Relaxed surfaces of HoScCl4Br2 (F222)

Miller indices refer to the conventional cell with roughly a = 7.5 Å, b = 10.8 Å, c = 23.3 Å. A slab's termination, or an adsorbate's site, needn't be the most stable one. Unless it was free, the lattice is the bulk crystal's, which may come from another functional.

A (110) slab (12 Br, 24 Cl, 6 Ho and 6 Sc atoms), relaxed in r2SCAN+rVV10:
48
Lattice="6.6096 0 0 0 23.1069 0 0 0 24.7868" pbc="T T F"
Br 2.642 14.572 7.493
Cl 6.205 2.492 7.581
Br 3.322 19.304 7.631
Cl 0.325 17.316 7.942
Cl 0.106 20.911 7.89
Cl 3.452 0.027 8.061
Sc 1.406 15.537 9.347
Sc 1.241 19.176 9.258
Ho 4.531 21.119 9.313
Ho 4.743 1.862 9.411
Br 5.646 15.2 10.427
Cl 2.368 17.371 10.63
Cl 2.492 2.341 10.743
Br 5.45 7.751 10.755
Cl 2.366 20.844 10.754
Cl 5.675 23.013 10.785
Br 5.743 19.169 10.853
Br 5.596 3.956 10.975
Cl 2.393 5.844 11.027
Cl 2.249 9.387 10.973
Cl 5.692 11.556 10.963
Cl 2.235 13.846 10.995
Sc 3.373 4.005 12.393
Sc 3.373 7.677 12.393
Ho 0.069 9.601 12.393
Ho 0.069 13.504 12.393
Br 1.15 3.956 13.811
Cl 4.354 5.844 13.76
Cl 4.498 9.387 13.814
Cl 1.055 11.556 13.823
Cl 4.512 13.846 13.792
Br 1.004 19.169 13.933
Cl 4.255 2.341 14.044
Br 1.297 7.751 14.032
Cl 4.381 20.844 14.033
Cl 1.071 23.013 14.002
Cl 4.378 17.371 14.157
Br 1.101 15.2 14.359
Ho 2.003 1.862 15.375
Sc 5.34 15.537 15.44
Sc 5.506 19.176 15.528
Ho 2.216 21.119 15.474
Cl 3.295 0.027 16.726
Cl 6.422 17.316 16.845
Cl 0.031 20.911 16.897
Cl 0.542 2.492 17.206
Br 3.425 19.304 17.156
Br 4.105 14.572 17.294

A (110) slab with CO added as an adsorbate (12 Br, 1 C, 24 Cl, 6 Ho, 1 O and 6 Sc atoms), relaxed in r2SCAN+rVV10 with the first 26 atoms held:
50
Lattice="6.6096 0 0 0 23.1069 0 0 0 24.7868" pbc="T T F"
Br 2.642 14.572 6.243
Cl 6.205 2.492 6.331
Br 3.322 19.304 6.381
Cl 0.106 20.911 6.64
Cl 0.325 17.316 6.692
Cl 3.452 0.027 6.811
Sc 1.241 19.176 8.008
Sc 1.406 15.537 8.097
Ho 4.531 21.119 8.063
Ho 4.743 1.862 8.161
Br 5.646 15.2 9.177
Cl 2.368 17.371 9.38
Cl 2.492 2.341 9.493
Br 5.45 7.751 9.505
Cl 2.366 20.844 9.504
Cl 5.675 23.013 9.535
Br 5.743 19.169 9.603
Br 5.596 3.956 9.725
Cl 2.249 9.387 9.723
Cl 5.692 11.556 9.713
Cl 2.235 13.846 9.745
Cl 2.393 5.844 9.777
Sc 3.373 4.005 11.143
Sc 3.373 7.677 11.143
Ho 0.069 9.601 11.143
Ho 0.069 13.504 11.143
Cl 4.358 5.843 12.521
Cl 4.516 13.873 12.541
Br 1.158 4.024 12.596
Cl 4.5 9.383 12.568
Cl 1.048 11.555 12.578
Cl 4.206 2.273 12.707
Br 1.032 19.2 12.687
Cl 1.171 23.037 12.687
Br 1.304 7.762 12.791
Cl 4.418 20.904 12.791
Cl 4.395 17.413 12.901
Br 1.108 15.216 13.095
Ho 1.954 1.917 14.17
Sc 5.353 15.575 14.179
Ho 2.237 21.173 14.209
Sc 5.529 19.221 14.274
Cl 3.218 0.084 15.551
C 3.3 3.673 15.578
Cl 6.441 17.348 15.583
Cl 0.053 20.958 15.637
Cl 0.161 2.344 15.788
Br 3.451 19.353 15.9
Br 4.122 14.607 16.038
O 3.813 4.476 16.165

A (110) slab with CO added as an adsorbate (12 Br, 1 C, 24 Cl, 6 Ho, 1 O and 6 Sc atoms), relaxed in r2SCAN+rVV10 with the first 26 atoms held:
50
Lattice="6.6096 0 0 0 23.1069 0 0 0 24.7868" pbc="T T F"
Br 2.642 14.572 6.243
Cl 6.205 2.492 6.331
Br 3.322 19.304 6.381
Cl 0.106 20.911 6.64
Cl 0.325 17.316 6.692
Cl 3.452 0.027 6.811
Sc 1.241 19.176 8.008
Sc 1.406 15.537 8.097
Ho 4.531 21.119 8.063
Ho 4.743 1.862 8.161
Br 5.646 15.2 9.177
Cl 2.368 17.371 9.38
Cl 2.492 2.341 9.493
Br 5.45 7.751 9.505
Cl 2.366 20.844 9.504
Cl 5.675 23.013 9.535
Br 5.743 19.169 9.603
Br 5.596 3.956 9.725
Cl 2.249 9.387 9.723
Cl 5.692 11.556 9.713
Cl 2.235 13.846 9.745
Cl 2.393 5.844 9.777
Sc 3.373 4.005 11.143
Sc 3.373 7.677 11.143
Ho 0.069 9.601 11.143
Ho 0.069 13.504 11.143
Cl 4.354 5.848 12.51
Br 1.155 3.947 12.569
Cl 4.499 9.39 12.567
Cl 1.064 11.561 12.585
Cl 4.561 13.701 12.682
Br 1.074 19.156 12.675
Cl 1.12 22.974 12.738
Cl 4.265 2.343 12.787
Br 1.298 7.753 12.785
Cl 4.454 20.832 12.795
Br 1.056 15.382 12.887
Cl 4.482 17.356 12.858
Ho 2.013 1.833 14.112
Sc 5.317 15.499 14.242
Ho 2.28 21.091 14.226
Sc 5.57 19.131 14.259
Cl 3.332 0.024 15.468
C 6.501 13.832 15.548
Cl 6.471 17.257 15.609
Cl 0.1 20.857 15.65
Cl 0.523 2.427 15.934
Br 3.552 15.043 15.907
Br 3.493 19.268 15.893
O 0.373 13.035 16.173
